Relaxed point defects in HfC5Yb2Ta2 (R-3m)

Each is one defect in a periodic cell, named by the atoms that it adds and removes. Nearby atoms may have rearranged, and its site needn't be the most stable one. Unless it was free, the lattice is the bulk crystal's, which may come from another functional.

One interstitial He atom (C40HeHf8Ta16Yb16), relaxed in r2SCAN with the lattice free:
81
Lattice="-6.5347 -5.6582 0.0042 6.5342 -5.6577 0.0056 -3.2658 -1.898 13.7536" pbc="T T T"
C 3.269 -7.566 1.317
C -3.314 -7.529 1.28
C 0.055 -7.531 1.281
C 4.901 -4.792 1.279
C -4.891 -4.738 1.315
C -1.631 -4.715 1.314
C 1.625 -4.734 1.317
C 0.001 -1.905 1.312
He -1.629 -8.501 2.35
Yb 0.045 -9.47 2.825
Yb -4.893 -6.618 2.81
Yb -1.631 -6.564 2.824
Yb 1.629 -6.621 2.811
Yb 4.903 -6.61 2.81
Yb -3.26 -3.776 2.811
Yb -0.001 -3.774 2.812
Yb 3.228 -3.81 2.821
C -4.901 -8.505 4.409
C 1.64 -8.506 4.408
C -6.528 -5.683 4.404
C -3.264 -5.67 4.406
C 0.004 -5.667 4.406
C 3.264 -5.681 4.406
C -1.631 -2.846 4.403
C -1.631 -8.505 4.51
Ta -1.632 -10.383 5.565
Ta -3.264 -7.556 5.558
Ta 0 -7.558 5.561
Ta 3.268 -7.551 5.564
Ta -6.533 -7.55 5.564
Ta -4.89 -4.728 5.568
Ta -1.632 -4.714 5.567
Ta 1.627 -4.729 5.564
C -3.267 -9.451 6.88
C 0.007 -9.45 6.879
C -4.9 -6.619 6.87
C -1.629 -6.616 6.879
C 1.64 -6.618 6.871
C -3.264 -3.792 6.868
C 0.004 -3.791 6.869
C -1.631 -0.965 6.867
Ta -4.897 -8.519 8.175
Ta -1.628 -8.516 8.183
Ta 1.64 -8.52 8.178
Ta -6.53 -5.688 8.179
Ta -3.261 -5.69 8.178
Ta 0.005 -5.69 8.178
Ta 3.275 -5.689 8.179
Ta -1.63 -2.86 8.176
C -1.629 -10.394 9.334
C -6.531 -7.564 9.333
C -3.263 -7.564 9.333
C 0.003 -7.564 9.333
C 3.272 -7.564 9.334
C -4.896 -4.736 9.33
C -1.631 -4.735 9.33
C 1.636 -4.736 9.331
Yb -3.26 -9.457 10.916
Yb 0.005 -9.459 10.925
Yb -8.163 -6.631 10.92
Yb -4.897 -6.629 10.919
Yb -1.631 -6.63 10.922
Yb 1.637 -6.635 10.913
Yb -3.264 -3.802 10.921
Yb 0.001 -3.8 10.911
C -3.267 -11.342 12.409
C -4.898 -8.518 12.405
C -1.627 -8.513 12.406
C 1.636 -8.52 12.41
C -6.529 -5.679 12.408
C -3.264 -5.679 12.409
C 0.006 -5.682 12.406
C -1.635 -2.855 12.402
Hf -4.897 -10.4 13.676
Hf -1.631 -10.399 13.745
Hf -6.531 -7.572 13.743
Hf -3.263 -7.571 13.744
Hf 0.007 -7.569 13.743
Hf -4.898 -4.745 13.738
Hf -1.629 -4.74 13.74
Hf -3.268 -1.911 13.736
